Relaxed structures from a DFT study of one Y atom on free-standing pristine monolayer InSe

They can include metastable forms and reference structures, such as a clean host or a free molecule. Learned potentials proposed many of the starting structures, and made any amorphous part.

A slab (In32Se32Y, net moment 1 μB), relaxed in r2SCAN+rVV10:
65
Lattice="16.0297 0 0 -8.0149 13.8821 0 0 0 19" pbc="T T F"
Se 0.016 4.794 6.635
Se -1.847 8.027 6.635
Se 5.943 1.119 6.81
Se 9.983 1.162 6.779
Se 13.999 1.195 6.827
Se 1.898 1.254 6.838
Se 4.02 4.641 6.792
Se 7.999 4.598 6.772
Se 12.029 4.633 6.782
Se 2.082 8.145 6.795
Se 6.043 8.12 6.762
Se 10.036 8.062 6.839
Se -3.972 11.431 6.847
Se 0.016 11.572 6.785
Se 4.038 11.586 6.774
Se 8.162 11.661 7.069
In -0.093 2.594 7.996
In -1.978 5.798 8.033
In 2.02 5.823 8.044
In 6.026 5.806 8.048
In -3.804 9.034 7.995
In 0.041 9.254 8.044
In 3.949 2.321 8.067
In 7.962 2.288 8.056
In 11.972 2.327 8.066
In 10.001 5.734 8.064
In 8.011 9.221 8.13
In 4.074 9.29 8.09
In -2.02 12.676 8.07
In 2.019 12.729 8.05
In 5.974 12.752 8.129
In -5.615 11.311 8.935
In -7.028 13.766 8.925
In 7.994 2.304 10.844
In 11.989 2.322 10.849
In -0.052 2.4 10.826
In 10.007 5.747 10.847
In -1.98 5.799 10.829
In 1.989 5.79 10.837
In 6.016 5.803 10.832
In -3.956 9.166 10.823
In -0.005 9.243 10.839
In 2.013 12.72 10.833
In 4.007 2.345 10.854
In 7.989 9.197 10.909
In 4.041 9.27 10.885
In -1.971 12.712 10.855
In 5.95 12.74 10.908
Y -6.046 12.714 11.684
Se 5.988 1.145 12.129
Se 9.996 1.151 12.121
Se 14.014 1.2 12.126
Se 7.997 4.612 12.124
Se 12.039 4.638 12.106
Se 4.019 4.663 12.099
Se 2.012 8.105 12.099
Se 10.047 8.067 12.116
Se 0.034 11.56 12.11
Se -0.013 4.695 12.158
Se 5.978 8.044 12.196
Se -1.952 8.054 12.16
Se 3.944 11.569 12.185
Se 1.974 1.49 12.312
Se -3.741 11.382 12.3
Se 7.717 11.399 12.365

A slab (In32Se32Y, net moment 1 μB), relaxed in r2SCAN+rVV10:
65
Lattice="16.0297 0 0 -8.0149 13.8821 0 0 0 19" pbc="T T F"
Se 2.246 1.456 6.276
Se 13.854 1.128 6.799
Se 4.06 4.827 6.931
Se -3.905 11.522 6.9
Se 3.879 11.471 6.915
Se 6.084 1.141 6.966
Se 9.981 1.159 6.952
Se -0.009 4.555 6.991
Se 8.039 4.703 7.032
Se 12.005 4.717 6.999
Se -0.016 11.516 6.983
Se -2.028 8.074 7.134
Se 1.978 8.076 7.065
Se 6.054 8.215 7.066
Se 10.007 8.209 7.13
Se 8.085 11.811 7.735
In 0.167 2.016 7.904
In 3.997 2.424 7.983
In -5.505 13.307 8.082
In 11.988 2.364 8.174
In 1.945 12.728 8.222
In 5.682 12.802 8.197
In 8.026 2.357 8.257
In -1.962 5.709 8.326
In 1.968 5.726 8.282
In 6.04 5.874 8.307
In 10.031 5.852 8.337
In -0.009 9.244 8.338
In 3.981 9.233 8.333
In -1.986 12.707 8.255
In -4.002 9.344 8.393
In 8.015 9.262 8.49
Y -7.726 13.499 10.159
In 3.963 2.233 10.791
In 0.158 2.694 10.844
In 8.033 2.337 11.035
In 12.044 2.331 10.954
In 1.902 12.719 11.013
In -1.954 5.713 11.117
In 1.998 5.757 11.082
In 5.986 5.756 11.091
In 10.03 5.813 11.13
In 0.013 9.231 11.123
In 3.972 9.198 11.136
In -5.456 12.046 11.116
In 5.475 12.594 11.056
In -1.963 12.677 11.065
In -3.898 9.174 11.206
In 7.935 9.204 11.245
Se 1.998 0.972 12.024
Se 14.175 1.131 11.999
Se 5.963 1.172 12.193
Se 3.986 4.483 12.244
Se 10.059 1.154 12.27
Se 7.621 11.612 12.257
Se 8.014 4.623 12.359
Se 12.032 4.575 12.352
Se -1.922 7.987 12.432
Se 1.992 8.04 12.399
Se 0.009 11.562 12.379
Se 0.039 4.698 12.529
Se 5.922 8.015 12.469
Se 10.04 8.121 12.458
Se 3.711 11.477 12.494
Se -3.58 11.366 12.724

A slab (In32Se32Y, net moment 1 μB), relaxed in r2SCAN+rVV10:
65
Lattice="16.0297 0 0 -8.0149 13.8821 0 0 0 19" pbc="T T F"
Se 7.779 11.341 6.333
Se 13.827 1.119 6.532
Se 9.866 1.131 6.838
Se 5.881 7.95 6.803
Se -3.983 11.506 6.846
Se 3.852 11.49 6.768
Se 7.936 4.574 6.931
Se 11.991 4.636 6.878
Se -0.036 4.665 6.875
Se -2.023 8.079 6.934
Se 10.022 8.063 6.882
Se 1.919 8.013 6.951
Se -0.115 11.548 6.969
Se 5.866 1.111 7.088
Se 3.897 4.514 7.055
Se 1.843 1.01 7.571
In 6.008 12.663 7.741
In 7.883 9.239 7.925
In 11.947 2.242 8.005
In -0.408 2.404 8.134
In 3.957 9.211 8.098
In -6.258 12.095 8.107
In 1.943 12.707 8.118
In 7.94 2.274 8.237
In 5.935 5.728 8.22
In -2.039 5.771 8.185
In 9.962 5.752 8.153
In -4.023 9.246 8.184
In -0.034 9.237 8.227
In 1.923 5.729 8.303
In -2.122 12.664 8.319
In 3.964 2.293 8.487
Y 0.624 0.208 10.115
In 5.892 12.614 10.609
In 8.055 9.375 10.721
In 12.091 2.299 10.793
In 10.013 5.785 10.932
In 4.054 9.254 10.882
In 2.05 12.763 10.897
In 8.036 2.314 11.025
In -1.995 5.849 10.979
In 6.035 5.837 11.004
In -3.946 9.267 10.989
In 0.037 9.267 11.013
In 0.157 2.973 11.097
In 2.023 5.875 11.11
In -5.092 12.683 11.109
In -1.86 12.67 11.129
In 4.031 2.378 11.252
Se 14.207 1.107 11.87
Se 8.127 11.768 11.851
Se 6.111 8.218 12.146
Se 9.971 8.158 12.111
Se 4.089 11.6 12.123
Se 10.128 1.176 12.188
Se 12.039 4.582 12.152
Se 8.036 4.649 12.266
Se -1.983 8.11 12.279
Se 2.091 8.212 12.294
Se 0.187 11.565 12.317
Se 6.084 1.127 12.385
Se 4.052 4.764 12.395
Se 1.924 1.372 12.453
Se -0.048 5.034 12.588
Se -3.596 11.3 12.667

A slab (In32Se32Y, net moment 1 μB), relaxed in r2SCAN+rVV10:
65
Lattice="16.0297 0 0 -8.0149 13.8821 0 0 0 19" pbc="T T F"
Se 0.359 11.393 6.433
Se -0.078 4.888 6.639
Se 5.988 1.16 6.674
Se 4.039 4.702 6.708
Se 9.974 1.158 6.754
Se 1.832 1.393 6.796
Se 8.015 4.684 6.798
Se 11.981 4.661 6.816
Se -2.029 8.119 6.803
Se 2.097 8.085 6.765
Se -3.581 11.496 6.758
Se 4.12 11.542 6.795
Se 13.954 1.127 6.855
Se 6.121 8.171 6.878
Se 10.034 8.222 6.985
Se 8.186 11.701 7.184
In 4.007 2.361 7.944
In -0.198 2.679 7.895
In -1.401 12.7 7.931
In 7.944 2.326 8.002
In 2.029 5.786 8.015
In 0.057 9.259 7.956
In 2.047 12.691 7.978
In 11.927 2.336 8.069
In 6.007 5.823 8.077
In 9.993 5.835 8.115
In -2.069 5.861 8.089
In 4.059 9.232 8.104
In -3.917 9.342 8.194
In 5.946 12.675 8.189
In 8.043 9.334 8.314
In -4.323 12.895 8.829
Y -7.112 13.76 8.898
In 3.962 2.309 10.712
In -0.255 2.475 10.749
In 7.901 2.286 10.79
In 11.892 2.306 10.85
In 1.958 5.761 10.808
In -0.041 9.262 10.757
In 1.902 12.696 10.76
In 5.918 5.727 10.869
In -2.065 5.776 10.871
In 9.945 5.772 10.896
In 3.974 9.228 10.888
In -2.184 12.693 10.854
In -3.98 9.236 11.007
In 5.984 12.671 11.044
In 7.872 9.183 11.094
In -6.077 11.977 11.164
Se 1.787 0.965 11.509
Se -0.085 11.557 12.048
Se 9.894 1.11 12.07
Se 5.889 1.158 12.088
Se 13.93 1.207 12.135
Se -0.039 4.64 12.146
Se 3.896 4.556 12.115
Se 7.937 4.576 12.126
Se 11.967 4.608 12.146
Se 1.927 8.078 12.07
Se 3.869 11.558 12.132
Se -1.939 8.05 12.162
Se 9.995 8.054 12.22
Se 5.857 7.972 12.256
Se -3.922 11.383 12.551
Se 7.726 11.389 12.567

A slab (In32Se32Y, net moment 1 μB), relaxed in r2SCAN+rVV10:
65
Lattice="16.0297 0 0 -8.0149 13.8821 0 0 0 19" pbc="T T F"
Se -4.33 11.314 5.466
Se 9.744 7.907 7.14
Se -1.998 8.109 7.323
In -4.204 9.539 7.283
Se 13.943 1.182 7.437
Se 1.968 1.428 7.365
Se 7.924 11.555 7.395
Y -5.54 12.593 7.45
Se 9.918 1.153 7.538
Se 11.959 4.628 7.49
Se -0.109 4.73 7.52
Se 3.96 4.699 7.484
Se 5.93 8.132 7.516
Se 3.915 11.617 7.52
Se 7.92 4.575 7.557
Se 1.885 8.189 7.553
Se 5.871 1.013 7.703
Se -0.215 11.658 7.721
In -0.097 2.362 8.701
In 9.959 5.815 8.73
In 8.047 9.253 8.669
In 5.991 12.758 8.725
In 11.953 2.314 8.766
In 3.929 2.421 8.814
In 1.942 5.843 8.762
In 5.942 5.828 8.79
In -2.138 5.891 8.764
In -0.159 9.287 8.845
In 3.939 9.303 8.787
In 7.929 2.28 8.853
In 1.928 12.743 8.851
In -2.162 12.697 9.184
In -4.414 10.894 9.783
In -0.034 2.318 11.476
In 1.99 5.828 11.545
In 10.021 5.885 11.527
In 8.083 9.279 11.482
In 6.036 12.753 11.51
In 11.992 2.329 11.553
In 3.985 2.394 11.597
In 7.995 2.356 11.631
In 5.976 5.827 11.568
In -2.056 5.865 11.557
In -0.052 9.264 11.645
In 3.998 9.305 11.562
In 2.004 12.754 11.633
In -5.782 12.594 11.655
In -3.939 9.481 12.097
In -2.035 12.772 12.058
Se 1.97 1.129 12.721
Se 14.018 1.18 12.797
Se -0.039 4.637 12.753
Se 8.025 4.714 12.81
Se 11.986 4.659 12.8
Se 2.005 8.127 12.844
Se 6.044 8.167 12.775
Se 4.055 11.614 12.843
Se 8.048 11.585 12.754
Se 10.009 1.198 12.888
Se 3.968 4.698 12.876
Se 9.974 8.12 12.932
Se 5.978 1.353 13.002
Se -1.951 8.061 13.04
Se 0.092 11.539 13.002
Se -3.968 11.759 13.534

A slab (In32Se32Y, net moment 1 μB), relaxed in r2SCAN+rVV10:
65
Lattice="16.0297 0 0 -8.0149 13.8821 0 0 0 19" pbc="T T F"
Se 2.226 1.023 6.163
Se 13.897 1.073 6.358
Se 0.014 4.69 6.387
Se 6.084 1.133 6.535
Se 6.039 8.088 6.542
Se -3.955 11.503 6.544
Se 0.018 11.536 6.541
Se 3.965 11.531 6.541
Se 4.003 4.645 6.601
Se 8.045 4.632 6.576
Se 2 8.043 6.63
Se 10.035 8.056 6.59
Se 8.004 11.565 6.574
Se 10.093 1.173 6.732
Se -1.985 8.017 6.66
Se 12.069 4.546 6.782
In 0.123 2.186 7.254
In 4 2.249 7.695
In -5.974 12.753 7.704
In 6.04 5.794 7.843
In 4.03 9.238 7.822
In 8.028 9.249 7.839
In -1.969 12.696 7.816
In 8.024 2.331 7.867
In -1.891 5.694 7.93
In 1.94 5.712 7.871
In 10.023 5.769 7.913
In -4 9.219 7.864
In 0.01 9.253 7.873
In 1.999 12.673 7.874
In 5.964 12.734 7.856
In 12.177 2.203 8.018
In -0.329 1.786 9.895
In 4.011 2.346 10.495
In -6.007 12.68 10.508
In 7.955 2.35 10.633
In 6.03 5.824 10.63
In -4.024 9.261 10.638
In 4.059 9.324 10.59
In 8.004 9.26 10.628
In -1.974 12.723 10.604
In -1.938 5.764 10.736
In 1.953 5.781 10.688
In 10.001 5.794 10.694
In 0.003 9.285 10.655
In 2.016 12.717 10.655
In 6.175 13.09 10.728
In 12.108 2.224 10.879
Se 1.981 1.164 11.777
Se 4.008 4.603 11.849
Se 4.116 11.638 11.815
Se 5.932 1.17 11.857
Se 9.898 1.161 11.909
Se -2.023 8.141 11.914
Se 6.008 8.12 11.92
Se 10.007 8.122 11.94
Se 2.059 8.15 11.866
Se -4.014 11.605 11.859
Se -0.002 11.584 11.944
Se 8.064 11.595 11.875
Se 7.986 4.641 11.956
Se 12.034 4.642 11.959
Se 0.017 5.016 12.364
Y -0.327 2.327 12.735
Se 13.376 0.939 12.837

A slab (In32Se32Y, net moment 1 μB), relaxed in r2SCAN+rVV10:
65
Lattice="16.0297 0 0 -8.0149 13.8821 0 0 0 19" pbc="T T F"
Se 6.279 1.036 6.248
Se 4.07 4.774 6.297
Se 2.258 1.102 6.476
Se 0.034 4.641 6.478
Se 8.073 4.598 6.538
Se 2.022 8.142 6.497
Se 10.064 8.078 6.547
Se 6.052 8.205 6.505
Se -2.001 8.055 6.56
Se -4.028 11.546 6.634
Se 0.063 11.554 6.629
Se 10.18 1.132 6.72
Se 12.044 4.461 6.709
Se 4.041 11.641 6.653
Se 8.025 11.67 6.653
In 4.388 2.411 7.446
In 2.076 5.809 7.709
In 6.049 5.85 7.695
In 8.042 2.257 7.785
In -1.973 5.739 7.826
In 10.042 5.782 7.843
In 0.012 9.213 7.834
In 4.012 9.278 7.822
In 8.078 9.292 7.81
In -1.979 12.756 7.776
In 0.466 2.456 7.856
In -3.981 9.219 7.876
In -5.983 12.766 7.946
Se 14.163 1.157 7.986
In 2.043 12.694 7.982
In 11.822 2.388 8.335
In 6.033 12.239 8.364
In 4.449 2.65 10.204
In 1.769 2.435 10.342
In 2.06 5.799 10.517
In 6.083 5.894 10.475
In 7.831 2.263 10.571
In -2.028 5.728 10.609
In 10.039 5.785 10.625
In -0.047 9.2 10.613
In 3.966 9.235 10.617
In 7.995 9.214 10.594
In -2.108 12.759 10.565
In -4.034 9.213 10.664
Y 14.809 1.805 10.754
In -6.229 12.611 10.759
In 1.934 12.673 10.776
In 11.561 2.304 11.159
In 5.974 12.623 11.212
Se 0.033 4.373 11.643
Se 7.984 4.607 11.79
Se 4.14 4.758 11.789
Se 5.789 1.174 11.869
Se -2.014 8.017 11.912
Se 1.948 8.027 11.881
Se 5.995 8.101 11.865
Se 9.991 8.059 11.914
Se -0.161 11.513 11.875
Se -4.057 11.569 11.883
Se 9.545 1.046 12.138
Se 11.998 4.744 12.064
Se 3.816 11.387 12.118
Se 0.958 0.792 12.157
Se 8.047 11.258 12.188
Se 13.223 1.053 12.752

A slab (In32Se32Y, net moment 1 μB), relaxed in r2SCAN+rVV10:
65
Lattice="16.0297 0 0 -8.0149 13.8821 0 0 0 19" pbc="T T F"
Se 8.247 11.335 6.332
Se 2.192 1.119 6.54
Se 6.156 1.129 6.84
Se 10.143 7.947 6.803
Se -3.859 11.491 6.771
Se 3.978 11.504 6.85
Se 4.033 4.634 6.879
Se 8.088 4.572 6.932
Se 0.029 4.666 6.877
Se 2.017 8.078 6.937
Se 6 8.061 6.884
Se -1.925 8.013 6.951
Se 0.11 11.548 6.974
Se 10.158 1.109 7.089
Se 12.125 4.512 7.056
Se 14.18 1.012 7.572
In -6.016 12.66 7.745
In 8.141 9.234 7.926
In 4.076 2.241 8.009
In 0.398 2.408 8.138
In -3.964 9.21 8.099
In 6.257 12.097 8.103
In -1.949 12.706 8.122
In 8.083 2.272 8.239
In 6.062 5.749 8.154
In 10.088 5.726 8.221
In 2.034 5.769 8.188
In 0.028 9.236 8.229
In 4.018 9.245 8.189
In -1.932 5.729 8.305
In 2.118 12.663 8.324
In 12.057 2.292 8.489
Y 15.401 0.206 10.113
In -5.904 12.605 10.617
In 7.965 9.373 10.723
In 3.929 2.296 10.796
In 6.01 5.781 10.933
In -4.061 9.252 10.882
In -2.058 12.76 10.9
In 7.985 2.31 11.027
In 1.988 5.845 10.983
In 9.988 5.835 11.006
In -0.044 9.264 11.014
In 3.941 9.266 10.993
In -0.169 2.971 11.099
In -2.029 5.87 11.111
In 1.851 12.667 11.134
In 5.083 12.684 11.102
In 11.99 2.376 11.255
Se 1.812 1.103 11.869
Se 7.887 11.765 11.855
Se 6.052 8.154 12.113
Se 9.911 8.217 12.145
Se -4.096 11.595 12.128
Se 5.893 1.173 12.191
Se 3.984 4.578 12.154
Se 7.987 4.647 12.267
Se 1.976 8.109 12.28
Se -2.097 8.208 12.294
Se -0.196 11.562 12.32
Se 9.937 1.125 12.388
Se 11.971 4.763 12.397
Se 14.095 1.365 12.453
Se 0.04 5.032 12.593
Se 3.594 11.3 12.669

A slab (In32Se32Y, net moment 1 μB), relaxed in r2SCAN+rVV10:
65
Lattice="16.0297 0 0 -8.0149 13.8821 0 0 0 19" pbc="T T F"
Se 1.669 7.878 6.442
Se -3.742 11.509 6.641
Se 10.067 8.035 6.712
Se 6.026 8.121 6.678
Se 6.064 1.178 6.82
Se -0.079 4.544 6.797
Se 8.065 4.602 6.804
Se 4.03 4.67 6.76
Se -2.063 8.025 6.77
Se 3.729 11.237 6.762
Se 0.03 11.583 6.807
Se 8.308 11.602 6.79
Se 2.019 1.24 6.85
Se 12.03 4.499 6.883
Se 10.12 1.081 6.99
Se 14.062 0.953 7.184
In 3.683 8.742 7.936
In 8.058 9.237 7.947
In -5.595 12.721 7.894
In 1.949 5.764 7.982
In 6.058 5.843 8.007
In -4.02 9.236 8.018
In -0.029 9.209 7.962
In 8.074 2.313 8.121
In 4.077 2.388 8.071
In -2.048 5.751 8.107
In 10.055 5.772 8.082
In -1.906 12.746 8.093
In 0 2.398 8.196
In 2.034 12.603 8.2
In 12.078 2.252 8.316
In 5.312 11.164 8.831
Y 7.447 13.153 8.888
In 8.032 9.302 10.715
In -5.752 12.874 10.746
In 2.025 5.883 10.763
In 6.043 5.899 10.795
In -4.009 9.308 10.81
In 0.021 9.289 10.762
In 4.067 2.432 10.853
In 8.041 2.383 10.901
In -2.012 5.825 10.892
In 10.013 5.895 10.875
In 4.066 9.423 10.861
In -1.984 12.786 10.875
In -0.029 2.366 11.048
In 1.968 12.708 11.012
In 12.032 2.472 11.096
In 5.384 13.15 11.155
Se 7.949 11.861 11.507
Se 2.032 8.175 12.049
Se 2.097 1.218 12.141
Se 8.007 4.721 12.13
Se 0.057 4.754 12.141
Se 4.028 4.76 12.074
Se -1.988 8.174 12.073
Se 6.073 8.205 12.091
Se 10.009 8.234 12.12
Se -3.986 11.6 12.145
Se 6.021 1.217 12.152
Se 9.994 1.198 12.223
Se -0.081 11.537 12.169
Se 11.989 4.823 12.259
Se 14.017 1.484 12.558
Se 3.8 11.585 12.555

A slab (In32Se32Y, net moment 1 μB), relaxed in r2SCAN+rVV10:
65
Lattice="16.0297 0 0 -8.0149 13.8821 0 0 0 19" pbc="T T F"
Se -0.044 5.084 6.281
Se 6.12 1.105 6.537
Se 3.97 4.618 6.547
Se -3.791 11.342 6.513
Se 3.924 11.552 6.483
Se 8.013 4.611 6.646
Se -2.009 8.095 6.627
Se 2.053 8.212 6.573
Se 0.049 11.573 6.608
Se 2.155 0.777 6.745
Se 6.047 8.115 6.656
Se 9.994 8.118 6.737
Se 10.149 1.192 6.76
Se 12.027 4.563 6.809
Se 14.192 1.237 6.979
Se 7.959 11.691 7.005
In 4.083 2.253 7.761
In 2.012 5.907 7.797
In 8.047 2.288 7.914
In 0.317 3.122 7.89
In -1.988 5.828 7.938
In 5.975 5.761 7.876
In 0.008 9.263 7.884
In 4.04 9.316 7.89
In -1.945 12.707 7.871
In 2.024 12.718 7.926
In 9.983 5.771 7.97
In -3.958 9.154 7.994
In -5.637 12.313 7.951
In 7.984 9.247 8.055
In 12.111 2.3 8.21
In 5.604 12.661 8.158
Y 0.184 0.429 8.847
In 3.995 2.293 10.516
In 1.918 5.729 10.609
In 7.919 2.276 10.698
In 5.941 5.742 10.669
In -2.003 5.796 10.747
In 9.971 5.755 10.748
In 0.008 9.237 10.669
In 4.047 9.308 10.682
In -1.978 12.697 10.673
In 2.067 12.707 10.725
In -3.986 9.188 10.785
In 7.982 9.182 10.836
In -5.925 12.383 10.811
In -0.761 2.452 10.916
In 11.928 2.232 11.017
In 6.185 12.996 11.1
Se 1.753 1.078 11.273
Se 5.884 1.121 11.939
Se 3.911 4.545 11.874
Se 2.03 8.072 11.873
Se 0.026 11.541 11.941
Se 7.934 4.593 11.974
Se 11.996 4.68 12.037
Se 5.937 8.018 12.008
Se -1.955 8.096 12.024
Se 4.072 11.579 12.012
Se 9.817 1.087 12.074
Se -0.017 4.726 12.103
Se 10.031 8.046 12.054
Se -3.866 11.491 12.092
Se 8.119 11.413 12.216
Se 13.644 1.198 12.719

A slab (In32Se32Y, net moment 1 μB), relaxed in r2SCAN+rVV10:
65
Lattice="16.0297 0 0 -8.0149 13.8821 0 0 0 19" pbc="T T F"
Se -0.025 5.111 6.328
Se -3.681 11.328 6.403
Se 2.15 0.986 6.556
Se 6.152 1.13 6.6
Se 4.02 4.71 6.607
Se 8.043 4.637 6.731
Se -1.984 8.111 6.715
Se 2.094 8.264 6.676
Se 0.139 11.59 6.702
Se 9.986 8.14 6.844
Se 6.083 8.188 6.805
Se 10.174 1.187 6.852
Se 12.048 4.559 6.884
Se 4.07 11.625 6.867
Se 14.256 1.161 7.145
Se 8.058 11.759 7.132
In 4.081 2.31 7.747
In 0.421 3.132 7.904
In 2.028 5.939 7.861
In -5.36 12.531 7.905
In -1.919 12.699 7.883
In 8.072 2.311 7.992
In -1.961 5.831 8.002
In 6.021 5.809 7.97
In -3.948 9.235 8.015
In 0.028 9.282 7.98
In 10.015 5.783 8.063
In 4.062 9.279 8.096
In 2.025 12.767 8.114
In 8.036 9.327 8.201
In 12.147 2.293 8.276
In 5.844 12.687 8.382
Y 0.487 0.433 8.888
In 3.973 2.291 10.511
In 1.89 5.709 10.672
In -2.089 12.686 10.69
In 7.929 2.278 10.776
In 5.938 5.742 10.759
In -2.019 5.774 10.807
In 9.961 5.755 10.842
In -4.032 9.23 10.809
In -0.032 9.234 10.766
In -0.673 2.404 10.901
In 3.961 9.212 10.874
In -6.122 12.327 10.862
In 1.94 12.706 10.897
In 7.916 9.228 10.987
In 11.937 2.211 11.073
In 5.951 12.76 11.253
Se 1.801 1.091 11.422
Se 5.861 1.119 11.942
Se 3.894 4.527 11.91
Se 1.929 8.006 12.021
Se -0.115 11.537 12.043
Se 7.928 4.588 12.064
Se -0.044 4.677 12.146
Se 11.993 4.652 12.112
Se -2.026 8.088 12.061
Se 10.011 8.071 12.116
Se -3.984 11.516 12.123
Se 9.822 1.119 12.195
Se 5.913 7.982 12.157
Se 3.862 11.472 12.226
Se 7.887 11.422 12.453
Se 13.699 1.067 12.672

A slab (In32Se32Y, net moment 1 μB), relaxed in r2SCAN+rVV10:
65
Lattice="16.0297 0 0 -8.0149 13.8821 0 0 0 19" pbc="T T F"
Se 0.026 5.124 6.326
Se 3.681 11.337 6.4
Se 13.88 0.995 6.551
Se 9.877 1.139 6.599
Se 12.01 4.718 6.605
Se 7.988 4.646 6.73
Se 1.984 8.12 6.714
Se -2.094 8.272 6.677
Se -0.139 11.598 6.7
Se 6.044 8.148 6.843
Se 9.947 8.196 6.805
Se 5.857 1.196 6.852
Se 3.982 4.57 6.882
Se -4.07 11.634 6.865
Se 1.775 1.173 7.139
Se 7.972 11.767 7.135
In 11.952 2.317 7.745
In -0.42 3.142 7.898
In -2.027 5.945 7.862
In 5.357 12.545 7.902
In 1.919 12.708 7.881
In 7.958 2.32 7.992
In 1.962 5.841 8.002
In 10.01 5.816 7.969
In 3.947 9.245 8.012
In -0.028 9.29 7.98
In 6.016 5.792 8.063
In -4.062 9.288 8.095
In -2.025 12.776 8.112
In 7.994 9.335 8.201
In 3.882 2.304 8.274
In -5.843 12.7 8.379
Y 15.544 0.443 8.885
In 12.06 2.299 10.509
In -1.888 5.717 10.672
In 2.091 12.695 10.688
In 8.102 2.286 10.775
In 10.092 5.749 10.758
In 2.021 5.782 10.807
In 6.069 5.763 10.842
In 0.034 9.242 10.766
In 4.033 9.237 10.807
In 0.68 2.41 10.896
In -3.961 9.218 10.873
In 6.128 12.338 10.861
In -1.94 12.713 10.895
In 8.114 9.235 10.987
In 4.092 2.217 11.072
In -5.952 12.768 11.25
Se 14.231 1.101 11.421
Se 10.171 1.127 11.94
Se 12.137 4.535 11.909
Se -1.928 8.014 12.021
Se 0.117 11.546 12.042
Se 8.102 4.596 12.064
Se 0.046 4.682 12.144
Se 4.038 4.658 12.112
Se 2.028 8.097 12.061
Se 6.018 8.078 12.115
Se 3.988 11.525 12.119
Se 6.207 1.126 12.193
Se 10.117 7.989 12.156
Se -3.862 11.48 12.222
Se 8.145 11.428 12.454
Se 2.334 1.071 12.674

A slab (In32Se32Y, net moment 1 μB), relaxed in r2SCAN+rVV10:
65
Lattice="16.0297 0 0 -8.0149 13.8821 0 0 0 19" pbc="T T F"
Se -0.009 3.3 5.876
Y -0.002 0.79 6.53
Se 6.054 1.142 7.645
Se 9.977 1.143 7.646
Se 4.063 4.672 7.597
Se 11.968 4.673 7.601
Se 8.013 11.697 7.576
Se 8.015 4.627 7.699
Se -1.97 8.017 7.683
Se 1.968 8.016 7.681
Se 6.005 8.134 7.701
Se 10.024 8.136 7.701
Se -3.945 11.466 7.652
Se 0.001 11.519 7.737
Se 3.945 11.466 7.654
Se 2.259 1.003 7.914
Se 13.774 1.007 7.928
In -0.004 3.784 8.443
In 8.014 9.286 8.94
In 8.015 2.299 8.964
In 4.205 2.451 8.985
In 11.821 2.454 8.992
In -2.04 5.721 8.999
In 2.036 5.717 8.993
In 6.016 5.801 8.962
In 10.012 5.802 8.962
In -3.934 9.192 8.988
In 0 9.182 9.002
In 3.932 9.189 8.987
In -5.906 12.537 9.038
In 5.904 12.535 9.042
In -2.009 12.722 8.952
In 2.009 12.723 8.953
In -0.008 2.535 11.087
In 8.013 9.339 11.746
In -2.023 12.758 11.742
In 2.02 12.758 11.743
In 8.013 2.32 11.758
In 4.049 2.387 11.754
In 11.975 2.387 11.761
In 5.992 5.794 11.751
In 10.035 5.795 11.752
In -2.054 5.861 11.798
In 2.055 5.862 11.792
In -0.001 9.243 11.796
In -3.968 9.285 11.779
In 3.965 9.283 11.778
In -6.016 12.706 11.793
In 6.013 12.704 11.797
Se 1.865 1.28 12.664
Se 14.158 1.278 12.669
Se 0 4.616 12.87
Se 6.007 1.171 13.04
Se 10.017 1.171 13.043
Se 8.014 4.648 13.006
Se 6.021 8.137 12.98
Se 10.006 8.138 12.981
Se -0.001 11.604 12.986
Se 4.038 4.651 13.097
Se 11.988 4.653 13.1
Se -2.007 8.163 13.124
Se 2.005 8.162 13.124
Se -3.996 11.6 13.066
Se 3.992 11.598 13.067
Se 8.015 11.596 13.103

A slab (In32Se32Y, net moment 1 μB), relaxed in r2SCAN+rVV10:
65
Lattice="16.0297 0 0 -8.0149 13.8821 0 0 0 19" pbc="T T F"
Se 2.511 0.675 6.167
Y 0.146 2.005 6.268
Se 13.676 0.953 6.627
Se 5.981 8.049 7.047
Se 10.007 8.041 7.035
Se -0.024 11.531 7.042
Se 7.983 11.544 7.03
Se 9.939 1.151 7.118
Se 3.941 4.63 7.112
Se 7.984 4.588 7.065
Se 12.028 4.614 7.141
Se -1.993 7.999 7.136
Se 1.962 8.049 7.13
Se -3.963 11.434 7.078
Se 3.97 11.505 7.075
Se 5.896 1.188 7.165
Se -0.019 4.597 7.193
In -5.987 12.809 8.114
In 3.603 2.243 8.254
In 12.039 2.245 8.3
In 8 9.207 8.295
In -2.014 12.715 8.33
In 1.964 12.686 8.332
In 5.985 12.766 8.253
In 7.924 2.296 8.393
In 5.997 5.744 8.356
In 9.959 5.755 8.359
In -4.024 9.16 8.361
In 3.998 9.211 8.351
In -0.027 9.255 8.385
In -2.051 5.747 8.497
In 2.017 5.781 8.477
In 0.618 2.309 9.1
In -6.006 12.885 10.969
In 4.008 2.234 11.118
In 12.101 2.271 11.117
In 6 5.772 11.145
In 9.985 5.781 11.146
In -4.04 9.234 11.126
In 8.013 9.24 11.076
In 4.024 9.255 11.125
In -1.967 12.724 11.111
In 1.989 12.712 11.114
In 6.022 12.843 11.059
In 8.008 2.318 11.161
In -0.004 9.277 11.173
In -1.955 5.788 11.297
In 1.946 5.778 11.282
In 0.022 2.47 11.736
Se 8.05 11.623 12.209
Se -4.068 11.605 12.26
Se 4.056 11.602 12.328
Se 6.051 1.118 12.44
Se 10.054 1.157 12.36
Se 4.003 4.585 12.398
Se 7.998 4.631 12.444
Se 11.998 4.591 12.389
Se 6.026 8.104 12.398
Se 9.987 8.098 12.414
Se 2.023 8.151 12.444
Se 0.008 11.579 12.446
Se -2.031 8.152 12.455
Se 2.12 1.067 12.617
Se 13.949 1.113 12.603
Se -0.007 4.871 12.833
